Relaxed structures from a DFT study of one N2 molecule in amorphous HfSiO4

They can include metastable forms, forms that only their symmetry keeps from distorting, and reference structures, such as a clean host or a free molecule. Many lattices were held, and may come from another functional. Learned potentials proposed many of the starting structures, and made any amorphous part.

A cell of the film with one added N2 (18 Hf, 2 N, 72 O and 18 Si atoms), relaxed in r2SCAN+rVV10:
110
Lattice="11.572 0.3556 0.354 0.3579 11.0321 -0.2844 0.3497 -0.2862 11.2527" pbc="T T T"
Hf 0.663 9.71 -0.127
O 1.265 0.482 0.096
O 10.784 6.265 0.189
Si 7.287 7.127 0.196
Hf 3.466 0.734 0.32
O 8.237 11.193 0.264
O 5.363 1.257 0.361
O 10.289 9.398 0.395
O 6.006 8.035 0.584
O 4.1 9.934 0.634
Si 6.932 1.49 0.707
O 11.491 3.949 0.86
O 2.717 4.35 1.028
Si 9.473 10.646 1.13
O 10.445 0.617 1.507
Si 11.117 5.421 1.547
O 8.023 6.908 1.631
O 1.365 9.299 1.696
Hf 0.317 1.629 1.756
O 2.445 1.762 1.827
O 0.789 5.791 1.961
O 7.068 1.969 2.257
O 7.359 4.523 2.294
Si 2.254 5.207 2.293
O 9.882 5.356 2.542
O 8.907 10.224 2.565
Si 8.321 5.74 2.692
O 4.982 3.503 2.789
O 3.345 6.245 2.907
Si 6.577 3.32 3.024
N 6.14 9.097 3.08
Si 0.925 9.808 3.159
Hf 3.481 2.426 3.35
O 11.338 3.283 3.43
N 6.109 8.029 3.385
O 0.602 0.425 3.46
O 4.356 0.678 3.621
O 2.143 4.162 3.553
O 11.052 9.529 3.818
Si 9.537 10.045 4.053
O 8.167 6.025 4.279
Si 3.325 6.264 4.544
O 1.771 9.584 4.542
O 6.863 3.325 4.607
Hf 0.486 3.528 4.793
O 8.788 8.821 4.796
O 2.246 2.215 5.003
O 1.819 6.706 5
O 9.141 0.398 5.139
O 4.148 7.582 5.116
Si 4.605 0.406 5.192
O 6.318 10.644 5.317
O 4.098 5.144 5.484
O 3.677 10.722 5.56
O 4.766 1.998 5.767
O 10.847 5.395 5.768
Hf 1.313 0.493 5.887
Hf 8.751 5.437 6.017
O 11.375 2.327 6.172
Hf 2.65 8.626 6.16
O 6.813 7.848 6.324
Si 8.331 8.412 6.292
O 8.791 3.465 6.427
O 1.566 4.38 6.514
Hf 6.558 3.121 6.556
Hf 0.553 6.216 6.6
Hf 9.54 1.526 6.749
Hf 3.235 3.216 6.666
Hf 5.264 6.734 6.679
O 0.615 8.285 6.683
Si 7.074 10.871 6.739
O 7.362 1.311 6.93
O 6.796 5.261 6.927
O 9.264 7.211 6.879
O 11.334 11.116 6.934
O 8.267 9.837 7.088
O 1.944 10.217 7.295
O 4.355 8.703 7.448
O 2.313 1.642 7.453
O 2.482 6.877 7.471
O 4.866 3.631 7.704
O 5.96 10.847 7.899
Si 11.735 9.943 8.044
Si 4.955 9.759 8.532
O 4.792 6.254 8.566
O 9.308 1.607 8.733
O 7.293 3.303 8.675
O 10.535 9.043 8.745
O 11.446 6.109 8.828
Hf 1.679 0.737 9.198
O 0.442 2.233 9.195
Hf 6.032 4.777 9.229
O 3.845 10.662 9.331
Hf 2.808 6.557 9.402
Si 8.573 2.76 9.563
O 12.168 10.649 9.551
O 5.696 8.895 9.669
O 9.587 4.008 9.82
O 2.23 4.629 9.827
O 1.247 7.73 10.039
Hf 11.48 4.361 10.054
Hf 10.596 7.643 10.09
O 3.014 2.101 10.368
O 8.701 7.522 10.445
O 4.763 4.038 10.453
O 7.112 5.546 10.649
Si 3.251 3.656 10.724
O 3.881 7.332 10.843
O 7.939 2.304 10.98
Si 5.086 8.384 11.108

A cell of the film with one added N2 (18 Hf, 2 N, 72 O and 18 Si atoms), relaxed in r2SCAN+rVV10:
110
Lattice="11.572 0.3556 0.354 0.3579 11.0321 -0.2844 0.3497 -0.2862 11.2527" pbc="T T T"
Hf 0.666 9.685 -0.145
Hf 3.563 0.708 0.199
O 5.435 1.279 0.185
O 10.713 6.221 0.207
Si 7.278 7.113 0.255
O 8.254 11.216 0.275
O 10.279 9.343 0.402
O 6.008 8.043 0.645
O 4.162 9.951 0.621
Si 6.948 1.514 0.705
O 11.446 3.914 0.872
Si 9.502 10.631 1.096
O 2.66 4.24 1.197
O 10.516 0.54 1.376
Hf 0.424 1.616 1.62
Si 11.096 5.394 1.554
O 2.539 1.585 1.698
O 8.01 6.845 1.692
O 1.419 9.294 1.657
O 0.764 5.81 1.936
O 6.889 1.961 2.268
Si 2.263 5.361 2.307
O 7.328 4.458 2.367
O 9.886 5.251 2.591
O 8.941 10.308 2.561
Si 8.31 5.666 2.738
O 4.849 3.604 2.77
O 3.325 6.465 2.837
N 9.899 2.475 2.986
O 0.754 3.034 2.974
Si 6.413 3.314 3.061
Si 0.932 9.822 3.098
Hf 3.237 2.596 3.205
O 0.541 0.438 3.347
O 4.334 0.998 3.668
O 11.079 9.482 3.733
N 9.123 2.496 3.78
O 2.36 4.604 3.82
Si 9.576 9.999 4.025
O 8.165 5.943 4.325
Si 3.251 6.123 4.51
O 1.755 9.638 4.499
O 6.656 3.311 4.657
O 8.813 8.748 4.703
Hf 0.575 3.597 4.879
O 2.311 2.295 5.031
O 1.808 6.752 5.057
O 4.132 7.482 5.08
O 9.201 0.291 5.209
Si 4.591 0.512 5.18
O 6.3 10.668 5.204
O 3.668 10.756 5.479
O 4.114 5.128 5.586
O 10.821 5.378 5.769
Hf 1.339 0.511 5.877
O 4.79 1.944 6.026
O 11.34 2.342 6.038
Hf 8.713 5.436 6.097
Hf 2.647 8.584 6.071
O 6.888 7.72 6.233
Si 8.367 8.373 6.211
O 8.749 3.458 6.465
O 1.548 4.407 6.549
Hf 6.521 3.096 6.63
Hf 0.471 6.291 6.614
O 0.56 8.338 6.57
Si 7.067 10.844 6.633
Hf 3.26 3.243 6.714
Hf 5.256 6.719 6.652
Hf 9.531 1.521 6.766
O 7.381 1.28 6.897
O 9.356 7.233 6.852
O 6.788 5.228 7.024
O 8.254 9.799 6.982
O 1.974 10.184 7.248
O 11.022 0.164 7.267
O 2.259 1.656 7.437
O 4.391 8.664 7.362
O 2.372 6.943 7.532
O 4.834 3.638 7.824
O 5.986 10.776 7.823
Si 11.757 9.939 8.014
Si 4.975 9.707 8.47
O 4.747 6.252 8.55
O 9.281 1.608 8.744
O 10.573 9.011 8.732
O 7.217 3.247 8.77
O 11.414 6.089 8.833
Hf 1.679 0.713 9.166
O 0.43 2.208 9.237
O 3.868 10.645 9.244
Hf 5.986 4.789 9.274
Hf 2.793 6.541 9.425
O 12.203 10.607 9.521
Si 8.563 2.764 9.589
O 5.688 8.855 9.644
O 9.569 4.033 9.75
O 2.152 4.647 9.968
Hf 11.459 4.348 10.052
Hf 10.581 7.622 10.099
O 1.206 7.667 10.077
O 3.029 2.135 10.363
O 8.69 7.513 10.503
O 4.673 4.202 10.565
O 7.094 5.549 10.685
Si 3.204 3.67 10.822
O 3.867 7.356 10.848
O 8.06 2.347 11.073
Si 5.104 8.374 11.115
O 1.644 0.17 11.277

A cell of the film with one added N2 (18 Hf, 2 N, 72 O and 18 Si atoms), relaxed in r2SCAN+rVV10:
110
Lattice="11.572 0.3556 0.354 0.3579 11.0321 -0.2844 0.3497 -0.2862 11.2527" pbc="T T T"
Hf 0.584 9.701 -0.161
O 1.181 0.477 0.057
Si 7.204 7.123 0.173
O 8.159 11.176 0.24
Hf 3.387 0.731 0.273
O 5.287 1.245 0.328
O 10.212 9.385 0.369
O 5.935 8.051 0.554
O 4.014 9.931 0.572
Si 6.855 1.474 0.679
O 11.403 3.937 0.84
O 2.633 4.328 1
Si 9.392 10.626 1.111
O 10.366 0.598 1.491
Si 11.034 5.411 1.525
O 7.923 6.894 1.613
Hf 0.238 1.615 1.726
O 1.305 9.288 1.653
O 2.369 1.747 1.791
O 0.712 5.781 1.931
O 6.986 1.95 2.23
O 7.294 4.499 2.27
Si 2.173 5.191 2.262
O 9.803 5.362 2.528
O 8.814 10.199 2.542
Si 8.237 5.731 2.671
O 4.907 3.498 2.757
O 3.273 6.215 2.883
Si 6.5 3.302 2.998
N 5.15 8.882 3.093
Si 0.861 9.792 3.117
Hf 3.404 2.418 3.311
N 6.187 8.539 3.3
O 0.541 0.41 3.431
O 11.256 3.264 3.402
O 2.059 4.148 3.523
O 4.313 0.689 3.589
O 10.983 9.521 3.755
Si 9.467 10.021 4.022
O 8.059 6.014 4.256
Si 3.241 6.211 4.522
O 1.694 9.553 4.505
O 6.778 3.304 4.583
Hf 0.407 3.507 4.766
O 8.759 8.787 4.786
O 2.177 2.199 4.968
O 1.741 6.673 4.974
O 9.067 0.373 5.111
O 4.079 7.519 5.096
Si 4.537 0.393 5.16
O 6.255 10.627 5.268
O 4.008 5.085 5.459
O 3.606 10.701 5.51
O 10.765 5.374 5.737
Hf 1.244 0.468 5.847
O 4.695 1.972 5.762
Hf 8.668 5.413 5.986
O 11.301 2.302 6.137
Hf 2.573 8.592 6.118
O 6.737 7.824 6.279
Si 8.259 8.384 6.266
O 8.714 3.442 6.397
Hf 6.478 3.095 6.534
O 1.481 4.355 6.491
Hf 3.16 3.198 6.639
Hf 0.469 6.191 6.575
O 0.535 8.259 6.642
Hf 9.466 1.504 6.718
Hf 5.195 6.709 6.657
Si 7 10.848 6.698
O 7.29 1.287 6.903
O 6.719 5.237 6.903
O 9.176 7.176 6.868
O 11.262 11.095 6.9
O 8.183 9.808 7.062
O 1.872 10.185 7.253
O 2.229 1.615 7.412
O 2.399 6.856 7.445
O 4.277 8.679 7.405
O 4.787 3.611 7.686
O 5.875 10.828 7.848
Si 11.664 9.919 8.006
O 4.714 6.233 8.542
Si 4.871 9.742 8.487
O 9.236 1.59 8.703
O 7.215 3.282 8.65
O 10.463 9.02 8.71
O 11.368 6.09 8.805
Hf 1.597 0.72 9.158
O 0.366 2.222 9.167
Hf 5.954 4.757 9.207
O 3.765 10.65 9.285
Hf 2.729 6.543 9.375
Si 8.499 2.741 9.534
O 12.094 10.629 9.512
O 5.615 8.878 9.622
O 9.507 3.993 9.793
O 2.152 4.617 9.802
Hf 11.399 4.346 10.031
O 1.17 7.715 10.013
Hf 10.52 7.627 10.065
O 2.934 2.09 10.326
O 4.686 4.019 10.434
O 8.627 7.507 10.426
O 7.021 5.546 10.626
Si 3.172 3.642 10.694
O 3.81 7.313 10.814
O 7.868 2.285 10.953
Si 5.009 8.375 11.066
O 11.051 5.965 11.418

A cell of the film with one added N2 (18 Hf, 2 N, 72 O and 18 Si atoms), relaxed in r2SCAN+rVV10:
110
Lattice="11.2157 -0.1662 -0.1465 -0.1664 11.2739 -0.4924 -0.1392 -0.4889 11.7162" pbc="T T T"
O 2.525 9.46 -0.385
O -0.006 6.45 -0.138
O 6.977 9.035 -0.133
Si 8.043 10.328 -0.139
Si 9.171 3.08 0
O 8.48 6.783 -0.028
Si 2.2 2.176 0.296
O 1.081 3.315 0.334
O 5.717 5.078 0.299
Hf 6.077 7.213 0.324
O 7.632 3.503 0.362
O 9.548 10.226 0.406
Hf 0.145 4.858 1.019
O 7.491 0.288 1.065
O 4.581 8.077 1.11
O 0.914 8.416 1.093
O 9.89 2.956 1.469
Si 8.685 6.787 1.58
Hf 2.901 9.071 1.551
Hf 10.737 9.45 1.738
Hf 5.733 0.655 1.847
O 3.776 10.924 1.84
O 2.532 1.829 1.864
O 5.696 2.559 1.952
O 7.148 6.417 2.038
O 9.734 5.624 2.134
O 1.579 5.709 2.056
O 9.3 8.114 2.206
O 1.34 10.683 2.209
Hf 6.289 4.372 2.314
Si 2.662 0.576 2.838
O 2.657 7.978 3.181
O 4.796 4.766 3.441
Si 1.828 6.629 3.352
Hf 9.832 2.535 3.509
O 7.718 4.026 3.736
Si 10.302 5.72 3.744
O 10.455 9.93 3.666
O 6.088 0.258 3.768
O 0.288 7.048 3.846
O 0.025 1.493 3.901
O 10.861 4.244 3.875
O 8.471 1.236 4.034
O 2.705 0.865 4.4
O 2.513 5.72 4.494
O 9.334 6.463 4.748
Si 7.104 0.9 4.829
Si 4.045 5.304 4.759
Hf 0.952 0.13 5.05
Hf 10.188 8.348 4.966
O 4.915 6.607 5.176
O 8.34 8.934 5.167
Si 7.483 3.69 5.338
O 1.077 9.459 5.296
O 6.592 2.346 5.425
O 5.704 9.071 5.707
O 9.047 3.368 5.817
O 3.969 4.209 5.945
Si 7.201 9.663 6.003
O 7.338 -0.041 6.136
O 6.893 4.8 6.331
Si 4.937 7.776 6.258
N 3.967 -0.233 6.511
N 4.615 0.65 6.702
O 0.699 6.82 6.654
O 0.932 1.011 6.771
O 3.453 7.97 6.883
Hf 1.498 8.676 7.037
O 10.482 8.694 6.954
O 0.036 4.208 7.216
Si 9.7 3.604 7.319
Si 3.576 4.211 7.509
O 5.783 7.279 7.597
O 7.511 9.385 7.601
Si 0.772 5.59 7.681
O 2.422 5.38 7.856
O 3.03 2.823 8.002
O 9.431 2.228 8.132
O 8.973 4.84 8.122
O 1.768 10.436 8.084
Hf 6.842 5.524 8.171
O 4.766 4.968 8.348
Hf 1.891 1.252 8.444
Hf 9.447 9.135 8.589
O 10.175 -0.28 8.952
Hf 3.742 6.871 9.022
O 8.06 7.107 8.971
O 2.003 8.131 9.008
O 0.196 5.942 9.152
Si 10.132 1.293 9.282
Hf 6.488 8.527 9.307
O 4.532 8.951 9.315
O 3.808 0.656 9.358
O 0.428 2.016 9.492
O 7.169 4.456 9.846
Hf 2.881 10.13 9.783
O 10.399 7.933 9.911
O 7.943 9.886 9.942
Hf 9.531 5.821 9.996
O 5.629 6.729 10.042
O 5.716 2.34 10.304
Si 4.461 1.387 10.65
O 2.799 6.294 10.595
O 9.253 1.388 10.68
Hf 1.087 7.366 10.754
Si 6.409 3.624 10.976
O 9.687 3.907 11.031
O 1.835 0.316 11.172
O 3.389 2.381 11.354
O 4.719 0.067 11.591

A cell of the film with one added N2 (18 Hf, 2 N, 72 O and 18 Si atoms), relaxed in r2SCAN+rVV10:
110
Lattice="11.2157 -0.1662 -0.1465 -0.1664 11.2739 -0.4924 -0.1392 -0.4889 11.7162" pbc="T T T"
O 2.565 9.428 -0.392
Si 8.043 10.356 -0.159
O -0.005 6.45 -0.139
O 6.975 9.068 -0.131
Si 9.164 3.085 0.004
O 8.495 6.806 -0.017
O 5.719 5.127 0.343
Hf 6.088 7.251 0.347
Si 2.148 2.134 0.366
O 1.013 3.256 0.39
O 7.63 3.529 0.372
O 9.536 10.242 0.418
O 7.489 0.342 0.994
Hf 0.137 4.859 1.024
O 4.591 8.097 1.139
O 0.899 8.45 1.081
O 9.869 2.961 1.477
Si 8.703 6.799 1.591
Hf 2.9 9.088 1.554
Hf 10.738 9.479 1.748
Hf 5.736 0.669 1.812
O 3.782 10.936 1.837
O 2.517 1.837 1.941
O 5.7 2.57 1.972
O 9.744 5.622 2.137
O 1.577 5.711 2.051
O 7.169 6.438 2.057
O 9.33 8.117 2.229
Hf 6.316 4.383 2.327
O 1.357 10.679 2.251
Si 2.687 0.571 2.895
O 2.648 7.982 3.171
Si 1.828 6.631 3.346
O 4.822 4.798 3.44
Hf 9.863 2.518 3.496
O 6.125 0.185 3.7
O 7.746 4.019 3.738
Si 10.312 5.701 3.748
O 10.448 9.927 3.689
O 0.062 1.476 3.879
O 10.88 4.23 3.875
O 0.289 7.038 3.853
O 8.493 1.213 3.958
O 2.754 0.8 4.471
O 2.526 5.73 4.487
Si 7.132 0.852 4.747
Si 4.065 5.343 4.748
O 9.34 6.428 4.759
Hf 10.165 8.326 4.954
Hf 0.958 0.112 5.062
O 8.293 8.838 5.146
O 4.923 6.658 5.157
O 6.59 2.293 5.337
Si 7.482 3.646 5.327
O 1.113 9.454 5.292
O 9.037 3.311 5.831
O 5.652 9.134 5.757
O 4.002 4.255 5.937
O 7.409 -0.088 6.039
Si 7.197 9.636 5.982
O 6.884 4.753 6.319
Si 4.925 7.799 6.27
O 0.69 6.817 6.657
O 0.89 1.019 6.765
O 3.44 7.957 6.899
O 10.474 8.709 6.929
Hf 1.485 8.672 7.04
O 0.034 4.205 7.204
Si 9.706 3.582 7.321
Si 3.587 4.229 7.492
O 5.789 7.274 7.59
O 7.536 9.368 7.577
Si 0.766 5.585 7.68
O 3.071 2.811 7.932
O 2.416 5.371 7.857
N 6.614 1.989 8.017
O 1.817 10.454 8.046
O 8.959 4.808 8.123
O 9.5 2.21 8.151
Hf 6.839 5.5 8.153
N 6.503 0.92 8.297
Hf 1.912 1.265 8.397
O 4.764 4.979 8.355
Hf 9.449 9.133 8.581
O 10.213 -0.292 8.985
Hf 3.737 6.881 9.033
O 8.048 7.087 8.967
O 1.988 8.148 9.014
O 0.182 5.933 9.147
Si 10.182 1.281 9.312
Hf 6.486 8.527 9.293
O 4.533 8.969 9.3
O 3.778 0.702 9.378
O 0.488 1.986 9.526
Hf 2.881 10.143 9.792
O 7.151 4.478 9.867
O 10.392 7.926 9.9
O 7.952 9.88 9.921
Hf 9.524 5.818 9.996
O 5.608 6.756 10.065
O 5.629 2.408 10.421
O 2.777 6.281 10.584
Si 4.395 1.421 10.696
O 9.268 1.391 10.689
Hf 1.081 7.371 10.756
Si 6.393 3.674 11.016
O 9.681 3.909 11.032
O 1.821 0.251 11.271
O 3.306 2.378 11.409
O 4.683 0.074 11.588

A cell of the film with one added N2 (18 Hf, 2 N, 72 O and 18 Si atoms), relaxed in r2SCAN+rVV10:
110
Lattice="11.2157 -0.1662 -0.1465 -0.1664 11.2739 -0.4924 -0.1392 -0.4889 11.7162" pbc="T T T"
O 2.517 9.446 -0.401
O 0.017 6.423 -0.143
O 6.95 9.025 -0.144
Si 8.02 10.32 -0.116
Si 9.19 3.06 0.005
O 8.509 6.786 -0.048
Si 2.231 2.135 0.317
O 7.646 3.476 0.338
O 5.728 5.059 0.274
Hf 6.077 7.173 0.287
O 1.099 3.259 0.401
O 9.524 10.209 0.431
Hf 0.161 4.834 1.024
O 4.515 7.96 1.015
O 7.467 0.281 1.089
O 0.914 8.398 1.086
O 9.882 2.947 1.488
Hf 2.905 9.026 1.524
Si 8.714 6.765 1.557
Hf 10.746 9.44 1.732
Hf 5.706 0.697 1.836
O 3.812 10.851 1.845
O 2.638 1.778 1.875
O 5.671 2.604 1.864
O 7.176 6.38 1.999
O 9.755 5.605 2.126
O 1.571 5.698 2.08
O 9.329 8.082 2.207
O 1.347 10.673 2.202
Hf 6.296 4.381 2.305
N 6.859 9.35 2.764
Si 2.71 0.52 2.858
O 2.652 7.978 3.181
N 6.045 8.701 3.159
O 4.81 4.819 3.423
Si 1.821 6.631 3.367
Hf 9.811 2.536 3.534
O 7.707 4.028 3.748
Si 10.294 5.728 3.747
O 10.434 9.934 3.653
O 5.971 0.49 3.799
O 0.016 1.498 3.907
O 10.829 4.247 3.916
O 0.284 7.047 3.866
O 8.422 1.275 4.093
O 2.744 0.782 4.429
O 2.523 5.735 4.509
Si 4.067 5.35 4.748
O 9.298 6.493 4.714
Si 7.031 1.002 4.881
Hf 0.949 0.123 5.038
Hf 10.128 8.374 4.96
O 4.922 6.666 5.166
O 8.294 8.998 5.223
O 1.046 9.457 5.301
Si 7.489 3.754 5.365
O 6.569 2.437 5.531
O 9.043 3.39 5.842
O 5.633 9.16 5.797
O 4.02 4.246 5.924
Si 7.147 9.734 6.058
O 7.243 0.017 6.158
O 6.928 4.906 6.321
Si 4.916 7.81 6.277
O 0.693 6.787 6.656
O 0.927 1.014 6.751
O 3.424 7.958 6.891
Hf 1.456 8.651 7.035
O 10.453 8.667 6.956
O 0.051 4.176 7.233
Si 9.71 3.593 7.34
Si 3.608 4.208 7.481
O 5.773 7.3 7.6
O 7.485 9.436 7.641
Si 0.784 5.562 7.682
O 2.435 5.353 7.844
O 3.087 2.795 7.932
O 1.788 10.434 8.037
O 8.989 4.836 8.137
O 9.455 2.216 8.154
Hf 6.847 5.552 8.186
O 4.781 4.968 8.338
Hf 1.924 1.249 8.4
Hf 9.436 9.122 8.606
O 10.19 -0.3 8.955
Hf 3.741 6.865 9.001
O 8.068 7.129 8.963
O 1.988 8.133 9
O 0.213 5.925 9.152
O 3.825 0.634 9.317
Si 10.169 1.272 9.291
Hf 6.478 8.542 9.319
O 4.519 8.933 9.329
O 0.473 1.984 9.491
O 7.183 4.448 9.839
Hf 2.869 10.119 9.764
O 10.404 7.918 9.912
Hf 9.551 5.806 9.993
O 5.646 6.71 10.012
O 7.945 9.889 9.966
O 5.72 2.327 10.275
Si 4.465 1.373 10.615
O 2.795 6.273 10.562
O 9.301 1.364 10.697
Hf 1.093 7.351 10.743
Si 6.423 3.6 10.958
O 9.709 3.886 11.036
O 1.848 0.277 11.197
O 3.381 2.359 11.315
O 4.717 0.062 11.571

A cell of the film with one added N2 (18 Hf, 2 N, 72 O and 18 Si atoms), relaxed in r2SCAN+rVV10:
110
Lattice="11.2157 -0.1662 -0.1465 -0.1664 11.2739 -0.4924 -0.1392 -0.4889 11.7162" pbc="T T T"
O 2.617 9.406 -0.416
O 0.037 6.43 -0.163
O 7.009 9.076 -0.159
Si 8.084 10.357 -0.183
Si 9.179 3.072 -0.027
O 8.528 6.804 -0.042
O 7.633 3.492 0.309
O 5.759 5.137 0.314
Hf 6.13 7.255 0.318
Si 2.164 2.114 0.372
O 1.005 3.213 0.402
O 9.575 10.245 0.396
O 7.526 0.342 0.973
Hf 0.155 4.841 1.009
O 4.636 8.094 1.12
O 0.939 8.441 1.053
O 9.857 2.952 1.459
Hf 2.941 9.081 1.531
Si 8.738 6.796 1.565
Hf 10.78 9.474 1.717
Hf 5.774 0.677 1.793
O 3.827 10.93 1.813
O 2.562 1.838 1.945
O 5.73 2.578 1.946
O 1.605 5.691 2.025
O 7.205 6.44 2.034
O 9.77 5.614 2.114
O 9.373 8.111 2.198
O 1.403 10.667 2.23
Hf 6.345 4.388 2.305
Si 2.733 0.561 2.882
O 2.684 7.964 3.14
Si 1.86 6.616 3.317
O 4.844 4.803 3.406
Hf 9.888 2.504 3.474
O 6.146 0.219 3.694
O 7.753 4.009 3.733
Si 10.344 5.689 3.724
O 10.487 9.914 3.658
O 0.089 1.458 3.833
O 10.912 4.216 3.836
O 0.322 7.025 3.825
O 8.517 1.216 3.968
O 2.791 0.782 4.46
O 2.553 5.721 4.466
Si 4.094 5.339 4.722
O 9.378 6.414 4.74
Si 7.154 0.858 4.758
Hf 10.211 8.312 4.926
Hf 0.985 0.102 5.029
O 4.954 6.651 5.136
O 8.336 8.83 5.09
Si 7.515 3.641 5.326
O 1.15 9.448 5.265
O 6.627 2.287 5.385
O 5.699 9.123 5.721
O 9.078 3.321 5.813
O 4.043 4.248 5.909
Si 7.246 9.614 5.942
O 7.439 -0.102 6.033
Si 4.958 7.799 6.242
O 6.92 4.749 6.32
O 0.725 6.82 6.631
O 0.901 1.019 6.727
O 3.475 7.969 6.87
O 10.51 8.705 6.9
Hf 1.52 8.675 7.017
O 0.078 4.207 7.177
Si 9.749 3.588 7.302
Si 3.628 4.233 7.465
O 7.599 9.33 7.533
O 5.817 7.286 7.568
Si 0.808 5.587 7.653
O 2.459 5.38 7.822
O 3.1 2.819 7.903
O 1.838 10.456 8.026
O 9.554 2.218 8.135
O 9.006 4.816 8.104
Hf 6.879 5.522 8.139
N 6.804 1.385 8.242
Hf 1.94 1.269 8.348
O 4.802 4.987 8.327
Hf 9.492 9.119 8.558
N 6.527 0.416 8.712
O 8.09 7.098 8.95
O 10.241 -0.299 8.95
Hf 3.777 6.888 9.004
O 2.021 8.147 8.99
O 0.229 5.927 9.125
Si 10.224 1.271 9.288
Hf 6.518 8.546 9.264
O 4.562 8.978 9.281
O 3.769 0.712 9.369
O 0.536 1.96 9.515
O 7.185 4.476 9.83
Hf 2.901 10.146 9.776
O 10.436 7.913 9.881
O 8.003 9.874 9.897
Hf 9.566 5.816 9.975
O 5.654 6.766 10.033
O 5.592 2.465 10.34
O 2.824 6.27 10.552
Si 4.396 1.447 10.676
O 9.308 1.38 10.662
Hf 1.126 7.353 10.734
Si 6.408 3.679 10.972
O 9.702 3.903 11.017
O 1.849 0.218 11.302
O 3.3 2.383 11.402
O 4.722 0.109 11.566

A cell of the film with one added N2 (18 Hf, 2 N, 72 O and 18 Si atoms), relaxed in r2SCAN+rVV10:
110
Lattice="11.2157 -0.1662 -0.1465 -0.1664 11.2739 -0.4924 -0.1392 -0.4889 11.7162" pbc="T T T"
O 2.512 9.44 -0.383
O -0.042 6.463 -0.099
O 6.943 9.058 -0.134
Si 8.017 10.344 -0.147
O 8.458 6.797 0.003
Si 9.174 3.089 0.061
Si 2.218 2.18 0.271
O 5.715 5.077 0.323
Hf 6.084 7.208 0.322
O 1.095 3.317 0.36
O 7.628 3.491 0.378
O 9.529 10.206 0.362
Hf 0.137 4.861 1.039
O 7.496 0.309 1.081
O 4.569 8.02 1.127
O 0.922 8.388 1.101
O 9.88 3.003 1.538
Si 8.676 6.792 1.612
Hf 2.906 9.037 1.55
Hf 10.744 9.448 1.685
Hf 5.71 0.691 1.794
O 2.611 1.826 1.826
O 3.784 10.884 1.771
O 5.687 2.598 1.92
O 1.531 5.706 2.12
O 7.138 6.418 2.065
O 9.727 5.633 2.172
O 9.292 8.128 2.218
O 1.331 10.705 2.157
Hf 6.269 4.392 2.357
Si 2.694 0.555 2.789
O 2.612 7.991 3.212
Si 1.782 6.644 3.406
O 4.749 4.758 3.456
Hf 9.771 2.543 3.562
O 10.474 9.924 3.585
O 5.988 0.332 3.718
O 7.693 4.037 3.801
Si 10.242 5.744 3.802
O 0.013 1.543 3.894
O 0.247 7.049 3.917
O 10.735 4.258 4.023
O 8.376 1.266 4.12
O 2.763 0.82 4.352
O 2.474 5.726 4.538
O 9.24 6.545 4.735
Si 6.943 0.956 4.831
Si 4.003 5.291 4.779
Hf 10.066 8.428 4.922
Hf 0.982 0.167 5.015
O 8.231 9.076 5.126
O 4.88 6.588 5.197
O 1.009 9.512 5.333
O 6.458 2.404 5.441
Si 7.426 3.699 5.403
O 5.572 9.073 5.709
O 8.952 3.305 5.955
O 3.937 4.198 5.966
Si 7.048 9.707 6
O 7.008 -0.008 6.133
N 10.151 0.26 6.06
Si 4.86 7.761 6.273
O 6.862 4.836 6.376
O 1.284 1.114 6.691
O 0.641 6.795 6.721
N 9.357 0.254 6.835
O 3.374 7.932 6.897
O 10.381 8.71 6.935
Hf 1.41 8.659 7.046
O -0.01 4.182 7.266
Si 9.657 3.602 7.422
Si 3.584 4.218 7.537
O 5.738 7.306 7.606
O 7.436 9.425 7.585
Si 0.742 5.556 7.728
O 2.391 5.344 7.884
O 3.172 2.822 8.107
O 1.764 10.429 8.061
O 8.945 4.876 8.169
Hf 6.814 5.566 8.211
O 9.445 2.28 8.339
O 4.753 5.02 8.355
Hf 2.002 1.258 8.452
Hf 9.409 9.138 8.617
Hf 3.712 6.878 9.026
O 8.029 7.154 8.988
O 1.952 8.129 9.018
O 10.252 -0.301 9.126
O 0.182 5.901 9.209
O 3.877 0.589 9.305
Hf 6.442 8.559 9.301
O 4.483 8.936 9.322
Si 10.215 1.29 9.416
O 0.507 2.008 9.494
Hf 2.844 10.111 9.775
O 7.154 4.486 9.882
O 10.372 7.918 9.905
O 7.891 9.922 9.93
Hf 9.505 5.834 10.029
O 5.61 6.742 10.046
O 5.737 2.34 10.296
Si 4.482 1.372 10.594
O 2.779 6.284 10.604
O 9.349 1.359 10.819
Hf 1.076 7.346 10.764
Si 6.407 3.623 10.999
O 9.674 3.906 11.063
O 1.846 0.31 11.162
O 3.381 2.367 11.261
O 4.725 0.069 11.559
